Relaxed structures from a DFT study of Mn on W's site beside a vacancy of S in free-standing monolayer 2H-WS2

They can include metastable forms and reference structures, such as a clean host or a free molecule. Learned potentials proposed many of the starting structures, and made any amorphous part.

A slab (MnS71W35, charge +2, net moment 3 μB), relaxed in r2SCAN+rVV10:
107
Lattice="19.0199 0 0 -9.5099 16.4717 0 0 0 19" pbc="T T F"
S 15.849 1.846 7.927
S 3.171 1.856 7.931
S -1.611 4.613 7.919
S 1.613 4.598 7.925
S -6.319 12.778 7.948
S 6.322 12.777 7.947
S 9.509 12.772 7.942
S -7.886 15.496 7.876
S -4.737 15.55 7.943
S 4.729 15.545 7.938
S 7.895 15.504 7.886
S 6.343 1.844 7.971
S 9.506 1.837 7.984
S 12.675 1.848 7.97
S 4.763 4.582 7.984
S 7.925 4.58 7.994
S 11.093 4.579 7.994
S 14.251 4.583 7.981
S -3.178 7.329 7.98
S 0 7.33 7.969
S 3.178 7.326 7.979
S 6.344 7.316 7.99
S 9.507 7.311 7.993
S 12.675 7.32 7.989
S 7.921 10.048 7.978
S 11.099 10.045 7.978
S -4.753 10.055 7.978
S -1.586 10.071 7.974
S 1.587 10.068 7.974
S 4.751 10.053 7.979
S -3.161 12.806 7.968
S -0.002 12.812 7.972
S 3.161 12.807 7.966
S -1.583 15.564 7.972
S 1.58 15.562 7.972
S -0.004 1.691 8.219
Mn 9.535 16.151 9.335
W 3.168 0.007 9.471
W 6.331 0.007 9.526
W 9.511 0.004 9.541
W 12.686 0.013 9.524
W 15.836 -0.001 9.467
W 4.747 2.744 9.531
W 11.093 2.743 9.55
W 14.283 2.742 9.526
W -1.595 2.844 9.454
W 1.592 2.824 9.469
W -3.172 5.493 9.542
W 0.003 5.472 9.511
W 3.165 5.497 9.545
W -1.587 8.243 9.537
W 1.586 8.236 9.537
W -3.173 10.98 9.539
W 0.002 10.981 9.538
W 3.17 10.985 9.539
W 6.335 10.971 9.537
W 9.512 10.969 9.532
W 12.681 10.974 9.537
W -7.91 13.706 9.487
W -4.755 13.722 9.518
W -1.585 13.733 9.534
W 1.582 13.728 9.534
W 4.761 13.721 9.517
W 7.908 13.716 9.487
W 7.92 2.749 9.551
W 6.337 5.491 9.557
W 9.511 5.487 9.561
W 12.68 5.497 9.555
W -4.756 8.234 9.55
W 4.758 8.231 9.551
W 7.925 8.234 9.555
W 11.09 8.229 9.555
S 15.951 1.835 11.046
S -7.982 15.61 10.975
S 7.985 15.623 10.964
S 3.078 1.836 11.055
S 6.322 1.826 11.103
S 9.507 1.826 11.113
S 12.7 1.83 11.099
S -1.556 4.565 11.092
S 1.556 4.561 11.095
S 4.744 4.566 11.106
S 7.92 4.572 11.122
S 11.1 4.57 11.12
S 14.272 4.566 11.103
S -3.164 7.321 11.107
S -0.001 7.305 11.086
S 3.163 7.322 11.11
S 6.339 7.321 11.121
S 9.508 7.318 11.124
S 12.68 7.323 11.121
S -4.755 10.069 11.109
S -1.585 10.069 11.103
S 1.586 10.067 11.102
S 4.752 10.069 11.108
S 7.925 10.072 11.108
S 11.095 10.07 11.108
S -6.346 12.821 11.083
S -3.175 12.82 11.094
S -0.001 12.815 11.1
S 3.176 12.821 11.094
S 6.349 12.821 11.083
S 9.51 12.826 11.062
S -4.784 15.566 11.067
S -1.596 15.563 11.098
S 1.596 15.561 11.096
S 4.777 15.564 11.066

A slab (MnS71W35, charge +2, net moment 1 μB), relaxed in r2SCAN+rVV10:
107
Lattice="19.0199 0 0 -9.5099 16.4717 0 0 0 19" pbc="T T F"
S 15.841 1.85 7.926
S 3.177 1.851 7.921
S -1.62 4.603 7.93
S 1.618 4.604 7.928
S -6.32 12.775 7.941
S 6.319 12.776 7.943
S 9.509 12.778 7.942
S -7.895 15.495 7.885
S -4.736 15.548 7.938
S 4.735 15.549 7.943
S 7.893 15.495 7.888
S 6.344 1.845 7.964
S 9.511 1.838 7.976
S 12.677 1.845 7.968
S 4.767 4.587 7.976
S 7.928 4.581 7.984
S 11.093 4.581 7.986
S 14.253 4.586 7.981
S -3.182 7.327 7.977
S -0.001 7.321 7.975
S 3.18 7.328 7.974
S 6.345 7.32 7.981
S 9.51 7.315 7.985
S 12.675 7.319 7.984
S 7.923 10.049 7.972
S 11.096 10.048 7.972
S -4.754 10.055 7.974
S -1.586 10.064 7.97
S 1.585 10.065 7.97
S 4.753 10.056 7.973
S -3.162 12.804 7.96
S 0 12.811 7.966
S 3.162 12.805 7.962
S -1.58 15.561 7.963
S 1.581 15.562 7.966
S -0.002 1.704 8.282
Mn 9.509 16.153 9.347
W 3.173 0.003 9.466
W 6.336 0.009 9.517
W 9.51 0.003 9.533
W 12.683 0.009 9.522
W 15.845 0.003 9.471
W 4.746 2.743 9.526
W 7.924 2.747 9.541
W 11.095 2.747 9.544
W 14.273 2.743 9.532
W -1.626 2.832 9.476
W 1.625 2.832 9.473
W -3.175 5.502 9.545
W 0 5.467 9.518
W 3.174 5.502 9.541
W 6.342 5.494 9.548
W -1.589 8.237 9.535
W 1.588 8.237 9.534
W 4.759 8.235 9.544
W 7.926 8.233 9.547
W 11.093 8.233 9.548
W 14.26 8.235 9.546
W -3.171 10.981 9.533
W 0 10.981 9.532
W 3.17 10.981 9.533
W 6.339 10.973 9.532
W 9.509 10.971 9.527
W 12.68 10.973 9.532
W -7.902 13.705 9.486
W -4.758 13.719 9.511
W -1.586 13.729 9.526
W 1.585 13.729 9.528
W 4.757 13.719 9.514
W 7.901 13.705 9.488
W 9.509 5.489 9.552
W 12.677 5.494 9.552
S -7.977 15.604 10.974
S 7.978 15.604 10.977
S 3.097 1.827 11.052
S 6.326 1.827 11.092
S 9.508 1.827 11.104
S 12.692 1.827 11.096
S 15.924 1.828 11.057
S -1.566 4.565 11.094
S 1.566 4.564 11.092
S 4.753 4.571 11.097
S 7.923 4.571 11.112
S 11.094 4.572 11.114
S 14.266 4.571 11.102
S -3.169 7.328 11.107
S 0 7.308 11.087
S 3.168 7.327 11.105
S 6.34 7.323 11.113
S 9.509 7.32 11.115
S 12.678 7.324 11.115
S -4.755 10.072 11.102
S -1.585 10.069 11.098
S 1.584 10.068 11.097
S 4.754 10.071 11.102
S 7.927 10.07 11.102
S 11.092 10.071 11.102
S -6.342 12.817 11.081
S -3.176 12.819 11.088
S -0.001 12.815 11.092
S 3.174 12.818 11.089
S 6.342 12.816 11.083
S 9.51 12.827 11.061
S -4.778 15.563 11.057
S -1.594 15.56 11.088
S 1.592 15.559 11.09
S 4.777 15.563 11.062

A slab (MnS71W35, charge +2, net moment 5 μB), relaxed in r2SCAN+rVV10:
107
Lattice="19.0199 0 0 -9.5099 16.4717 0 0 0 19" pbc="T T F"
S 3.185 1.843 7.931
S 15.834 1.842 7.932
S -1.614 4.608 7.939
S 1.613 4.608 7.94
S -6.315 12.769 7.947
S 6.313 12.769 7.947
S 9.509 12.77 7.939
S -7.858 15.493 7.876
S -4.715 15.54 7.935
S 4.713 15.54 7.936
S 7.856 15.492 7.877
S 6.348 1.848 7.971
S 9.509 1.838 7.98
S 12.671 1.848 7.972
S 4.765 4.591 7.983
S 7.927 4.582 7.992
S 11.092 4.582 7.992
S 14.253 4.59 7.984
S -3.178 7.33 7.987
S -0.001 7.328 7.984
S 3.177 7.33 7.987
S 6.343 7.32 7.991
S 9.509 7.314 7.991
S 12.675 7.32 7.991
S 7.92 10.045 7.978
S 11.099 10.045 7.978
S -4.75 10.052 7.98
S -1.585 10.066 7.981
S 1.583 10.066 7.981
S 4.748 10.052 7.979
S -3.158 12.801 7.969
S -0.001 12.809 7.974
S 3.157 12.801 7.969
S -1.577 15.56 7.971
S 1.575 15.56 7.971
S -0.001 1.668 8.298
Mn 9.509 16.054 9.328
W 3.217 0.004 9.468
W 6.34 0.009 9.524
W 9.509 0.005 9.54
W 12.678 0.009 9.525
W 15.801 0.003 9.469
W 4.746 2.748 9.53
W 7.928 2.747 9.548
W 11.091 2.747 9.548
W 14.273 2.747 9.53
W -1.616 2.837 9.478
W 1.614 2.836 9.478
W -0.001 5.476 9.53
W -1.587 8.24 9.546
W 1.585 8.241 9.546
W -3.171 10.98 9.543
W -0.001 10.982 9.543
W 3.169 10.98 9.543
W 6.333 10.968 9.538
W 9.509 10.969 9.531
W 12.685 10.968 9.538
W -7.901 13.703 9.484
W -4.754 13.719 9.517
W -1.581 13.728 9.536
W 1.58 13.728 9.536
W 4.753 13.719 9.518
W 7.899 13.702 9.484
W -3.176 5.501 9.551
W 3.175 5.501 9.551
W 6.34 5.496 9.556
W 9.509 5.49 9.559
W 12.679 5.496 9.557
W 4.757 8.235 9.554
W 7.927 8.231 9.555
W 11.091 8.231 9.555
W 14.261 8.235 9.554
S -7.962 15.613 10.965
S 7.96 15.612 10.965
S 3.102 1.826 11.053
S 6.327 1.83 11.097
S 9.509 1.828 11.112
S 12.691 1.83 11.097
S 15.917 1.825 11.054
S -1.568 4.567 11.105
S 1.566 4.567 11.104
S 4.752 4.571 11.107
S 7.923 4.572 11.119
S 11.095 4.572 11.119
S 14.266 4.571 11.107
S -3.169 7.326 11.116
S -0.001 7.313 11.099
S 3.167 7.326 11.115
S 6.341 7.323 11.122
S 9.509 7.319 11.124
S 12.677 7.323 11.122
S -4.754 10.07 11.113
S -1.586 10.071 11.109
S 1.584 10.071 11.109
S 4.752 10.069 11.113
S 7.925 10.07 11.107
S 11.093 10.07 11.107
S -6.344 12.816 11.083
S -3.174 12.818 11.096
S -0.001 12.816 11.104
S 3.173 12.818 11.096
S 6.343 12.816 11.084
S 9.509 12.825 11.06
S -4.763 15.558 11.071
S -1.591 15.561 11.097
S 1.589 15.561 11.097
S 4.761 15.558 11.071

A slab (MnS71W35, net moment 1 μB), relaxed in r2SCAN+rVV10:
107
Lattice="19.0199 0 0 -9.5099 16.4717 0 0 0 19" pbc="T T F"
S -0.001 1.712 7.941
S 3.153 1.847 7.913
S 15.866 1.846 7.914
S -1.594 4.563 7.901
S 1.594 4.564 7.9
S 0 7.33 7.935
S -6.332 12.801 7.939
S 6.331 12.801 7.939
S 9.509 12.799 7.932
S -7.94 15.548 7.894
S 7.939 15.548 7.895
S -4.748 15.556 7.933
S 4.747 15.555 7.934
S 6.335 1.84 7.961
S 9.51 1.838 7.978
S 12.684 1.839 7.962
S 4.758 4.575 7.962
S 7.925 4.576 7.982
S 11.094 4.576 7.982
S 14.261 4.574 7.963
S -3.175 7.313 7.957
S 3.174 7.314 7.957
S 6.341 7.316 7.976
S 9.509 7.315 7.983
S 12.678 7.316 7.976
S -4.757 10.06 7.966
S -1.588 10.068 7.956
S 1.587 10.068 7.956
S 4.755 10.06 7.966
S 7.924 10.057 7.967
S 11.095 10.057 7.967
S -3.167 12.811 7.956
S -0.001 12.815 7.961
S 3.166 12.811 7.956
S -1.584 15.564 7.963
S 1.583 15.563 7.963
Mn 9.509 16.366 9.334
W -1.504 2.751 9.426
W 1.503 2.752 9.425
W 3.152 0.016 9.461
W 6.328 0.006 9.515
W 9.509 0.003 9.531
W 12.691 0.005 9.516
W 15.867 0.015 9.462
W 4.729 2.743 9.51
W 7.915 2.743 9.539
W 11.104 2.743 9.539
W 14.29 2.743 9.511
W -3.154 5.471 9.511
W 0 5.47 9.471
W 3.153 5.472 9.511
W 6.332 5.488 9.538
W 9.509 5.488 9.547
W 12.687 5.487 9.538
W -4.751 8.229 9.531
W -1.585 8.23 9.511
W 1.583 8.23 9.511
W 4.75 8.229 9.531
W 7.923 8.235 9.54
W 11.096 8.235 9.54
W -6.343 10.986 9.523
W -3.171 10.982 9.522
W -0.001 10.981 9.519
W 3.17 10.982 9.522
W 6.342 10.985 9.523
W 9.509 10.987 9.519
W -7.924 13.74 9.477
W -4.763 13.732 9.506
W -1.588 13.731 9.522
W 1.587 13.73 9.522
W 4.761 13.731 9.507
W 7.923 13.74 9.477
S -8.02 15.66 10.942
S 8.02 15.659 10.943
S 3.05 1.837 11.024
S 15.968 1.836 11.025
S -1.524 4.514 11.045
S 1.524 4.514 11.045
S 6.306 1.827 11.086
S 9.509 1.828 11.099
S 12.712 1.827 11.087
S 4.728 4.561 11.084
S 7.915 4.571 11.105
S 11.104 4.571 11.105
S 14.29 4.561 11.084
S -3.153 7.3 11.08
S -0.001 7.293 11.056
S 3.152 7.3 11.08
S 6.331 7.319 11.1
S 9.51 7.323 11.106
S 12.688 7.319 11.1
S -4.755 10.07 11.087
S -1.584 10.059 11.079
S 1.583 10.059 11.079
S 4.754 10.069 11.087
S 7.926 10.079 11.091
S 11.093 10.079 11.091
S -6.357 12.839 11.068
S -3.181 12.819 11.079
S -0.001 12.813 11.083
S 3.179 12.819 11.079
S 6.356 12.839 11.068
S 9.509 12.848 11.053
S -4.794 15.572 11.055
S -1.598 15.561 11.085
S 1.597 15.56 11.085
S 4.792 15.571 11.056

A slab (MnS71W35, net moment 3 μB), relaxed in r2SCAN+rVV10:
107
Lattice="19.0199 0 0 -9.5099 16.4717 0 0 0 19" pbc="T T F"
S 3.109 1.833 7.943
S 6.326 1.826 7.905
S 9.51 1.827 7.894
S 12.695 1.826 7.906
S 15.913 1.832 7.944
S -1.558 4.537 7.918
S 1.557 4.537 7.918
S 4.747 4.569 7.899
S 7.922 4.572 7.883
S 11.098 4.572 7.883
S 14.274 4.568 7.899
S -3.161 7.313 7.892
S 0 7.296 7.914
S 3.161 7.313 7.892
S 6.337 7.323 7.882
S 9.51 7.324 7.881
S 12.683 7.323 7.882
S -4.751 10.069 7.895
S -1.583 10.062 7.899
S 1.582 10.062 7.899
S 4.75 10.069 7.895
S 7.926 10.078 7.894
S 11.093 10.078 7.894
S -6.338 12.823 7.914
S -3.173 12.818 7.909
S 0 12.813 7.904
S 3.172 12.817 7.909
S 6.337 12.822 7.915
S 9.509 12.846 7.945
S -4.778 15.569 7.939
S -1.593 15.559 7.907
S 1.592 15.559 7.907
S 4.777 15.568 7.94
S -7.972 15.619 8.031
S 7.968 15.615 8.03
W 6.341 5.494 9.447
W 9.51 5.491 9.442
W 12.679 5.494 9.447
W 7.924 8.237 9.446
W 11.096 8.237 9.446
W 3.191 0.034 9.536
W 6.34 0.003 9.479
W 9.51 0.002 9.463
W 12.68 0.003 9.48
W 15.829 0.031 9.536
W 4.752 2.749 9.476
W 7.923 2.748 9.454
W 11.097 2.747 9.454
W 14.269 2.749 9.476
W 1.614 2.782 9.543
W 17.408 2.782 9.543
W -3.163 5.491 9.459
W 0 5.467 9.487
W 3.163 5.491 9.459
W -4.752 8.232 9.45
W -1.586 8.231 9.463
W 1.585 8.23 9.463
W 4.752 8.231 9.45
W -6.336 10.977 9.462
W -3.166 10.978 9.462
W 0 10.978 9.463
W 3.165 10.978 9.462
W 6.335 10.976 9.463
W 9.51 10.981 9.468
W -7.888 13.72 9.511
W -4.753 13.722 9.485
W -1.584 13.728 9.468
W 1.583 13.728 9.469
W 4.752 13.721 9.485
W 7.887 13.719 9.512
Mn 9.506 16.122 9.655
S 0.001 1.656 10.758
S 6.349 1.844 11.032
S 9.51 1.838 11.018
S 12.671 1.843 11.033
S 4.766 4.589 11.019
S 7.928 4.582 11.009
S 11.092 4.582 11.009
S 14.254 4.588 11.019
S -3.175 7.321 11.021
S 0 7.32 11.03
S 3.175 7.321 11.021
S 6.342 7.321 11.009
S 9.51 7.319 11.005
S 12.677 7.321 11.009
S -4.75 10.054 11.019
S -1.584 10.061 11.025
S 1.583 10.061 11.025
S 4.749 10.054 11.019
S 7.923 10.055 11.02
S 11.096 10.055 11.019
S -3.159 12.802 11.034
S 0 12.808 11.028
S 3.158 12.802 11.034
S 9.51 12.793 11.049
S -1.578 15.559 11.033
S 1.577 15.558 11.033
S 3.197 1.852 11.086
S 15.824 1.851 11.086
S -1.609 4.582 11.069
S 1.609 4.582 11.069
S -6.314 12.779 11.054
S 6.313 12.778 11.055
S -7.883 15.5 11.117
S -4.731 15.549 11.062
S 4.73 15.548 11.063
S 7.88 15.497 11.119

A slab (MnS71W35, charge +1, net moment 2 μB), relaxed in r2SCAN+rVV10:
107
Lattice="19.0199 0 0 -9.5099 16.4717 0 0 0 19" pbc="T T F"
S 3.173 1.852 7.921
S 15.845 1.852 7.925
S -1.611 4.595 7.919
S 1.609 4.595 7.917
S -6.321 12.781 7.942
S 6.32 12.782 7.944
S 9.509 12.781 7.942
S -7.905 15.503 7.886
S 7.903 15.504 7.888
S -4.741 15.551 7.938
S 4.74 15.552 7.942
S 6.342 1.843 7.964
S 9.51 1.838 7.981
S 12.678 1.843 7.968
S 4.764 4.583 7.975
S 7.927 4.578 7.986
S 11.093 4.578 7.988
S 14.255 4.582 7.979
S -3.179 7.323 7.972
S -0.001 7.328 7.96
S 3.177 7.324 7.97
S 6.343 7.318 7.982
S 9.51 7.314 7.987
S 12.676 7.317 7.984
S 7.922 10.05 7.973
S 11.096 10.049 7.972
S -4.754 10.056 7.974
S -1.586 10.067 7.967
S 1.585 10.067 7.967
S 4.753 10.057 7.973
S -3.163 12.807 7.961
S 0 12.813 7.968
S 3.163 12.808 7.963
S -1.581 15.562 7.966
S 1.582 15.563 7.968
S -0.002 1.695 8.191
Mn 9.51 16.19 9.342
W 3.164 0.01 9.466
W 6.333 0.008 9.519
W 9.509 0.003 9.536
W 12.686 0.007 9.523
W 15.855 0.01 9.47
W 4.744 2.745 9.522
W 7.92 2.746 9.543
W 11.099 2.746 9.546
W 14.275 2.745 9.527
W -1.592 2.814 9.457
W 1.59 2.814 9.455
W -3.165 5.492 9.536
W -0.001 5.471 9.502
W 3.164 5.492 9.533
W 6.339 5.492 9.547
W 12.679 5.492 9.55
W -1.588 8.235 9.529
W 1.587 8.235 9.528
W 4.755 8.232 9.541
W 7.924 8.232 9.547
W 11.095 8.232 9.548
W 14.264 8.232 9.543
W -3.17 10.981 9.532
W -0.001 10.981 9.53
W 3.169 10.981 9.532
W 6.339 10.975 9.532
W 9.509 10.973 9.527
W 12.679 10.975 9.531
W -7.906 13.713 9.485
W -4.759 13.724 9.512
W -1.587 13.73 9.528
W 1.586 13.73 9.529
W 4.758 13.723 9.515
W 7.905 13.714 9.487
W 9.509 5.488 9.553
S 3.08 1.837 11.046
S -7.989 15.616 10.968
S 7.989 15.616 10.971
S 6.319 1.826 11.094
S 9.508 1.828 11.105
S 12.699 1.826 11.098
S 15.939 1.837 11.05
S -1.553 4.555 11.083
S 1.553 4.554 11.081
S 4.744 4.567 11.096
S 7.92 4.571 11.113
S 11.098 4.571 11.114
S 14.274 4.568 11.1
S -3.163 7.318 11.101
S 0 7.302 11.077
S 3.162 7.317 11.099
S 6.336 7.321 11.111
S 9.509 7.32 11.114
S 12.682 7.322 11.113
S -4.754 10.07 11.099
S -1.584 10.065 11.094
S 1.583 10.065 11.094
S 4.753 10.069 11.099
S 7.926 10.071 11.101
S 11.093 10.072 11.101
S -6.345 12.822 11.08
S -3.177 12.819 11.087
S -0.001 12.815 11.092
S 3.176 12.818 11.089
S 6.345 12.821 11.082
S 9.51 12.831 11.058
S -4.786 15.569 11.059
S -1.596 15.561 11.091
S 1.594 15.561 11.092
S 4.785 15.568 11.063

A slab (MnS71W35, charge +1, net moment 4 μB), relaxed in r2SCAN+rVV10:
107
Lattice="19.0199 0 0 -9.5099 16.4717 0 0 0 19" pbc="T T F"
S 3.18 1.848 7.936
S 15.824 1.848 7.934
S -1.613 4.608 7.934
S 1.606 4.586 7.943
S -7.854 15.479 7.872
S -4.726 15.546 7.947
S 4.72 15.544 7.941
S 7.884 15.513 7.903
S 6.343 1.844 7.975
S 9.505 1.838 7.989
S 12.667 1.848 7.979
S 4.761 4.585 7.988
S 7.924 4.581 7.998
S 11.089 4.581 7.999
S 14.25 4.592 7.989
S -3.177 7.328 7.991
S 0.001 7.324 7.982
S 3.175 7.323 7.987
S 6.341 7.319 7.996
S 9.507 7.315 8
S 12.675 7.321 7.998
S 11.098 10.047 7.986
S -4.748 10.052 7.987
S -1.582 10.064 7.985
S 1.586 10.065 7.984
S 4.751 10.055 7.987
S 7.921 10.05 7.987
S -6.308 12.768 7.954
S -3.156 12.802 7.975
S 0.002 12.809 7.981
S 3.162 12.805 7.977
S 6.323 12.782 7.957
S 9.511 12.778 7.952
S -1.578 15.559 7.977
S 1.577 15.561 7.979
S -0.014 1.654 8.286
Mn 9.57 16.078 9.347
W 3.191 0.015 9.475
W 6.339 0.004 9.531
W 9.508 0.004 9.547
W 12.68 0.008 9.532
W 15.802 0.012 9.478
W 4.748 2.746 9.534
W -1.622 2.837 9.469
W 1.6 2.801 9.482
W 14.267 2.753 9.535
W 0.001 5.472 9.528
W -1.585 8.237 9.549
W 1.588 8.235 9.547
W -6.333 10.968 9.545
W -3.166 10.978 9.548
W 0.002 10.981 9.547
W 3.17 10.98 9.548
W 6.336 10.975 9.545
W 9.511 10.973 9.539
W -7.892 13.7 9.493
W -4.749 13.719 9.525
W -1.581 13.728 9.542
W 1.584 13.728 9.542
W 4.758 13.726 9.526
W 7.907 13.717 9.498
W 7.919 2.747 9.554
W 11.089 2.747 9.556
W -3.173 5.497 9.553
W 3.163 5.494 9.551
W 6.338 5.493 9.56
W 9.506 5.49 9.565
W 12.676 5.496 9.562
W 4.754 8.233 9.557
W 7.923 8.233 9.561
W 11.092 8.232 9.561
W 14.264 8.234 9.559
S -7.953 15.594 10.988
S 7.978 15.638 10.969
S 3.099 1.831 11.068
S 6.322 1.826 11.105
S 9.504 1.828 11.118
S 12.689 1.831 11.105
S 15.915 1.832 11.057
S -1.562 4.563 11.106
S 1.561 4.551 11.103
S 4.745 4.567 11.109
S 7.918 4.572 11.125
S 11.093 4.573 11.126
S 14.266 4.574 11.114
S -3.166 7.322 11.118
S 0.001 7.305 11.098
S 3.164 7.318 11.118
S 6.336 7.321 11.126
S 9.506 7.321 11.128
S 12.679 7.323 11.128
S -4.75 10.068 11.117
S -1.581 10.066 11.113
S 1.586 10.065 11.111
S 4.753 10.069 11.115
S 7.926 10.073 11.114
S 11.094 10.071 11.114
S -6.336 12.813 11.092
S -3.171 12.817 11.102
S 0.002 12.815 11.108
S 3.176 12.819 11.101
S 6.349 12.825 11.092
S 9.515 12.831 11.069
S -4.772 15.564 11.073
S -1.593 15.56 11.104
S 1.591 15.561 11.104
S 4.766 15.563 11.082

A slab (MnS71W35, charge +1, net moment 2 μB), relaxed in HSE06:
107
Lattice="18.9535 0 0 -9.4768 16.4142 0 0 0 19" pbc="T T F"
S 3.17 1.847 7.925
S 15.784 1.847 7.926
S -1.61 4.589 7.915
S 1.609 4.589 7.915
S -6.29 12.73 7.947
S 6.29 12.73 7.947
S -7.856 15.439 7.887
S 7.856 15.439 7.888
S -4.714 15.495 7.94
S 4.714 15.495 7.941
S 6.324 1.838 7.969
S 9.477 1.833 7.985
S 12.63 1.838 7.97
S 4.751 4.571 7.979
S 7.9 4.565 7.992
S 11.054 4.564 7.993
S 14.203 4.57 7.98
S -3.168 7.302 7.976
S 0 7.308 7.962
S 3.168 7.302 7.976
S 6.321 7.294 7.989
S 9.477 7.289 7.995
S 12.632 7.293 7.99
S -4.735 10.02 7.98
S -1.58 10.033 7.972
S 1.579 10.034 7.972
S 4.734 10.02 7.98
S 7.894 10.013 7.98
S 11.059 10.013 7.98
S 9.477 12.735 7.95
S -3.149 12.761 7.967
S 0 12.768 7.972
S 3.149 12.761 7.968
S -1.573 15.508 7.971
S 1.573 15.508 7.971
S 0 1.704 8.178
W -1.584 2.815 9.444
W 1.584 2.816 9.444
Mn 9.477 16.107 9.353
W 3.171 0.011 9.464
W 6.315 0.007 9.52
W 9.477 0.005 9.536
W 12.638 0.007 9.521
W 15.782 0.011 9.465
W 4.731 2.74 9.521
W 7.894 2.738 9.545
W 11.06 2.738 9.545
W 14.223 2.74 9.522
W -3.154 5.477 9.534
W 0 5.457 9.497
W 3.154 5.477 9.533
W 6.318 5.474 9.549
W -4.738 8.204 9.545
W -1.582 8.208 9.528
W 1.582 8.209 9.528
W 4.738 8.204 9.544
W -6.314 10.934 9.534
W -3.157 10.943 9.533
W 0 10.944 9.531
W 3.156 10.943 9.534
W 6.314 10.934 9.534
W 9.477 10.934 9.529
W -7.866 13.654 9.487
W -4.738 13.675 9.513
W -1.579 13.683 9.529
W 1.579 13.683 9.529
W 4.737 13.675 9.514
W 7.866 13.653 9.487
W 9.477 5.47 9.555
W 12.635 5.474 9.55
W 7.896 8.204 9.551
W 11.057 8.204 9.551
S 3.073 1.834 11.036
S 15.881 1.834 11.037
S -7.938 15.55 10.974
S 7.939 15.549 10.974
S 6.299 1.822 11.09
S 9.476 1.822 11.101
S 12.654 1.822 11.091
S -1.547 4.543 11.074
S 1.547 4.543 11.073
S 4.728 4.553 11.093
S 7.893 4.556 11.11
S 11.06 4.556 11.111
S 14.225 4.553 11.093
S -3.15 7.294 11.097
S 0 7.277 11.071
S 3.15 7.294 11.096
S 6.314 7.296 11.11
S 9.477 7.295 11.113
S 12.639 7.296 11.111
S -4.734 10.033 11.097
S -1.577 10.03 11.091
S 1.577 10.03 11.091
S 4.734 10.033 11.097
S 7.898 10.036 11.099
S 11.056 10.036 11.099
S -6.315 12.772 11.079
S -3.162 12.774 11.084
S 0 12.771 11.089
S 3.162 12.774 11.085
S 6.314 12.772 11.08
S 9.477 12.786 11.052
S -4.761 15.514 11.057
S -1.588 15.507 11.087
S 1.587 15.507 11.087
S 4.76 15.514 11.058

A slab (MnS71W35, charge +1, net moment 4 μB), relaxed in HSE06:
107
Lattice="18.9535 0 0 -9.4768 16.4142 0 0 0 19" pbc="T T F"
S 3.181 1.846 7.936
S 15.767 1.836 7.933
S -1.611 4.605 7.928
S 1.609 4.577 7.941
S -7.821 15.422 7.879
S 7.838 15.448 7.908
S -4.706 15.492 7.949
S 4.692 15.484 7.94
S 6.325 1.838 7.977
S 9.473 1.832 7.99
S 12.622 1.84 7.977
S 4.75 4.573 7.989
S 7.899 4.566 7.999
S 11.051 4.567 8
S 14.201 4.579 7.986
S -3.166 7.306 7.991
S 0.003 7.303 7.982
S 3.166 7.301 7.988
S 6.321 7.295 7.999
S 9.476 7.292 8.002
S 12.632 7.297 7.999
S -4.73 10.018 7.99
S -1.576 10.03 7.987
S 1.579 10.03 7.986
S 4.734 10.018 7.989
S 7.894 10.015 7.99
S 11.061 10.013 7.989
S -6.28 12.721 7.955
S 6.292 12.728 7.957
S 9.479 12.735 7.959
S -3.144 12.757 7.978
S 0.001 12.764 7.982
S 3.147 12.756 7.978
S -1.572 15.504 7.978
S 1.567 15.505 7.979
S -0.011 1.68 8.254
Mn 9.533 16.027 9.357
W 3.19 0.024 9.473
W 6.321 0.004 9.528
W 9.474 0.005 9.543
W 12.631 0.006 9.527
W 15.734 0.001 9.473
W 4.737 2.742 9.531
W 14.216 2.746 9.528
W -1.613 2.841 9.454
W 1.604 2.793 9.472
W -3.163 5.481 9.548
W 0.005 5.456 9.521
W 3.156 5.479 9.547
W -1.579 8.208 9.546
W 1.584 8.207 9.544
W -6.309 10.93 9.544
W -3.153 10.94 9.546
W 0.002 10.943 9.545
W 3.157 10.939 9.545
W 6.312 10.933 9.544
W 9.479 10.934 9.538
W -7.852 13.644 9.494
W -4.731 13.672 9.523
W -1.575 13.681 9.54
W 1.577 13.68 9.539
W 4.735 13.674 9.523
W 7.865 13.654 9.496
W 7.895 2.739 9.551
W 11.052 2.738 9.551
W 6.319 5.475 9.558
W 9.475 5.472 9.562
W 12.633 5.477 9.558
W -4.739 8.206 9.557
W 4.738 8.204 9.555
W 7.897 8.205 9.559
W 11.055 8.204 9.559
S 15.858 1.823 11.039
S -7.915 15.533 10.989
S 7.927 15.567 10.969
S 3.1 1.829 11.062
S 6.305 1.821 11.097
S 9.474 1.823 11.109
S 12.646 1.825 11.094
S 1.562 4.538 11.09
S -1.556 4.552 11.093
S 4.733 4.555 11.102
S 7.894 4.557 11.118
S 11.056 4.557 11.117
S 14.218 4.558 11.105
S -3.154 7.297 11.111
S 0.003 7.279 11.09
S 3.154 7.294 11.111
S 6.316 7.296 11.119
S 9.476 7.295 11.121
S 12.636 7.297 11.12
S -4.732 10.032 11.111
S -1.575 10.03 11.106
S 1.579 10.03 11.105
S 4.735 10.032 11.11
S 7.899 10.037 11.108
S 11.056 10.035 11.108
S -6.306 12.765 11.09
S -3.158 12.773 11.096
S 0.001 12.77 11.101
S 3.161 12.772 11.095
S 6.316 12.772 11.089
S 9.482 12.786 11.061
S -4.752 15.513 11.067
S -1.586 15.506 11.097
S 1.582 15.507 11.095
S 4.739 15.505 11.075
